Relaxed structures: V7Co

In V7Co, every V atom was replaced by Ti, Nb, Mo or Ta. Each began in the structure of V7Co, and the atoms and the lattice relaxed within its symmetry.

V7Co (Im-3m), relaxed in PBEsol:
{"group": "Im-3m", "cell": {"a": 5.834}, "sites": [["Co", "2a", 0, 0, 0], ["V", "6b", 0, 0, 0.5], ["V", "8c", 0.25, 0.25, 0.25]]}

V7Co (Im-3m), relaxed in r2SCAN+rVV10:
{"group": "Im-3m", "cell": {"a": 5.861}, "sites": [["Co", "2a", 0, 0, 0], ["V", "6b", 0, 0, 0.5], ["V", "8c", 0.25, 0.25, 0.25]]}

V7Co (Im-3m), relaxed in HSE06:
{"group": "Im-3m", "cell": {"a": 5.844}, "sites": [["Co", "2a", 0, 0, 0], ["V", "6b", 0, 0, 0.5], ["V", "8c", 0.25, 0.25, 0.25]]}

V7Co (Im-3m), relaxed in HISS:
{"group": "Im-3m", "cell": {"a": 5.824}, "sites": [["Co", "2a", 0, 0, 0], ["V", "6b", 0, 0, 0.5], ["V", "8c", 0.25, 0.25, 0.25]]}

Ti7Co (Im-3m), unstable to distortion according to a learned potential, relaxed in PBEsol:
{"group": "Im-3m", "cell": {"a": 6.26}, "sites": [["Co", "2a", 0, 0, 0], ["Ti", "6b", 0, 0, 0.5], ["Ti", "8c", 0.25, 0.25, 0.25]]}

Ti7Co (Im-3m), unstable to distortion according to a learned potential, relaxed in r2SCAN+rVV10:
{"group": "Im-3m", "cell": {"a": 6.311}, "sites": [["Co", "2a", 0, 0, 0], ["Ti", "6b", 0, 0, 0.5], ["Ti", "8c", 0.25, 0.25, 0.25]]}

Ti7Co (Im-3m), unstable to distortion according to a learned potential, relaxed in HSE06:
{"group": "Im-3m", "cell": {"a": 6.327}, "sites": [["Co", "2a", 0, 0, 0], ["Ti", "6b", 0, 0, 0.5], ["Ti", "8c", 0.25, 0.25, 0.25]]}

Ti7Co (Im-3m), unstable to distortion according to a learned potential, relaxed in HISS:
{"group": "Im-3m", "cell": {"a": 6.35}, "sites": [["Co", "2a", 0, 0, 0], ["Ti", "6b", 0, 0, 0.5], ["Ti", "8c", 0.25, 0.25, 0.25]]}

Nb7Co (Im-3m), spin-polarized, relaxed in PBEsol:
{"group": "Im-3m", "cell": {"a": 6.419}, "sites": [["Co", "2a", 0, 0, 0], ["Nb", "6b", 0, 0, 0.5], ["Nb", "8c", 0.25, 0.25, 0.25]]}

Nb7Co (Im-3m), spin-polarized, relaxed in r2SCAN+rVV10:
{"group": "Im-3m", "cell": {"a": 6.473}, "sites": [["Co", "2a", 0, 0, 0], ["Nb", "6b", 0, 0, 0.5], ["Nb", "8c", 0.25, 0.25, 0.25]]}

Nb7Co (Im-3m), spin-polarized, relaxed in HSE06:
{"group": "Im-3m", "cell": {"a": 6.487}, "sites": [["Co", "2a", 0, 0, 0], ["Nb", "6b", 0, 0, 0.5], ["Nb", "8c", 0.25, 0.25, 0.25]]}

Nb7Co (Im-3m), spin-polarized, relaxed in HISS:
{"group": "Im-3m", "cell": {"a": 6.502}, "sites": [["Co", "2a", 0, 0, 0], ["Nb", "6b", 0, 0, 0.5], ["Nb", "8c", 0.25, 0.25, 0.25]]}

Mo7Co (Im-3m), spin-polarized, relaxed in PBEsol:
{"group": "Im-3m", "cell": {"a": 6.185}, "sites": [["Co", "2a", 0, 0, 0], ["Mo", "6b", 0, 0, 0.5], ["Mo", "8c", 0.25, 0.25, 0.25]]}

Mo7Co (Im-3m), spin-polarized, relaxed in r2SCAN+rVV10:
{"group": "Im-3m", "cell": {"a": 6.222}, "sites": [["Co", "2a", 0, 0, 0], ["Mo", "6b", 0, 0, 0.5], ["Mo", "8c", 0.25, 0.25, 0.25]]}

Mo7Co (Im-3m), spin-polarized, relaxed in HSE06:
{"group": "Im-3m", "cell": {"a": 6.222}, "sites": [["Co", "2a", 0, 0, 0], ["Mo", "6b", 0, 0, 0.5], ["Mo", "8c", 0.25, 0.25, 0.25]]}

Ta7Co (Im-3m), relaxed in PBEsol:
{"group": "Im-3m", "cell": {"a": 6.437}, "sites": [["Co", "2a", 0, 0, 0], ["Ta", "6b", 0, 0, 0.5], ["Ta", "8c", 0.25, 0.25, 0.25]]}

Ta7Co (Im-3m), relaxed in r2SCAN+rVV10:
{"group": "Im-3m", "cell": {"a": 6.459}, "sites": [["Co", "2a", 0, 0, 0], ["Ta", "6b", 0, 0, 0.5], ["Ta", "8c", 0.25, 0.25, 0.25]]}

Ta7Co (Im-3m), relaxed in HSE06:
{"group": "Im-3m", "cell": {"a": 6.482}, "sites": [["Co", "2a", 0, 0, 0], ["Ta", "6b", 0, 0, 0.5], ["Ta", "8c", 0.25, 0.25, 0.25]]}

Ta7Co (Im-3m), relaxed in HISS:
{"group": "Im-3m", "cell": {"a": 6.482}, "sites": [["Co", "2a", 0, 0, 0], ["Ta", "6b", 0, 0, 0.5], ["Ta", "8c", 0.25, 0.25, 0.25]]}

Ta7Co (Im-3m), held on the lattice of V7Co, spin-polarized, relaxed in r2SCAN:
{"group": "Im-3m", "cell": {"a": 5.876}, "sites": [["Co", "2a", 0, 0, 0], ["Ta", "6b", 0, 0, 0.5], ["Ta", "8c", 0.25, 0.25, 0.25]]}

Ta7Co (Im-3m), held on the lattice of V7Co, spin-polarized, relaxed in PBEsol:
{"group": "Im-3m", "cell": {"a": 5.834}, "sites": [["Co", "2a", 0, 0, 0], ["Ta", "6b", 0, 0, 0.5], ["Ta", "8c", 0.25, 0.25, 0.25]]}

Ta7Co (Im-3m), held on the lattice of V7Co, spin-polarized, relaxed in r2SCAN+rVV10:
{"group": "Im-3m", "cell": {"a": 5.861}, "sites": [["Co", "2a", 0, 0, 0], ["Ta", "6b", 0, 0, 0.5], ["Ta", "8c", 0.25, 0.25, 0.25]]}

Ta7Co (Im-3m), held on the lattice of V7Co, spin-polarized, relaxed in HSE06:
{"group": "Im-3m", "cell": {"a": 5.844}, "sites": [["Co", "2a", 0, 0, 0], ["Ta", "6b", 0, 0, 0.5], ["Ta", "8c", 0.25, 0.25, 0.25]]}

Ta7Co (Im-3m), held on the lattice of V7Co, spin-polarized, relaxed in HISS:
{"group": "Im-3m", "cell": {"a": 5.824}, "sites": [["Co", "2a", 0, 0, 0], ["Ta", "6b", 0, 0, 0.5], ["Ta", "8c", 0.25, 0.25, 0.25]]}
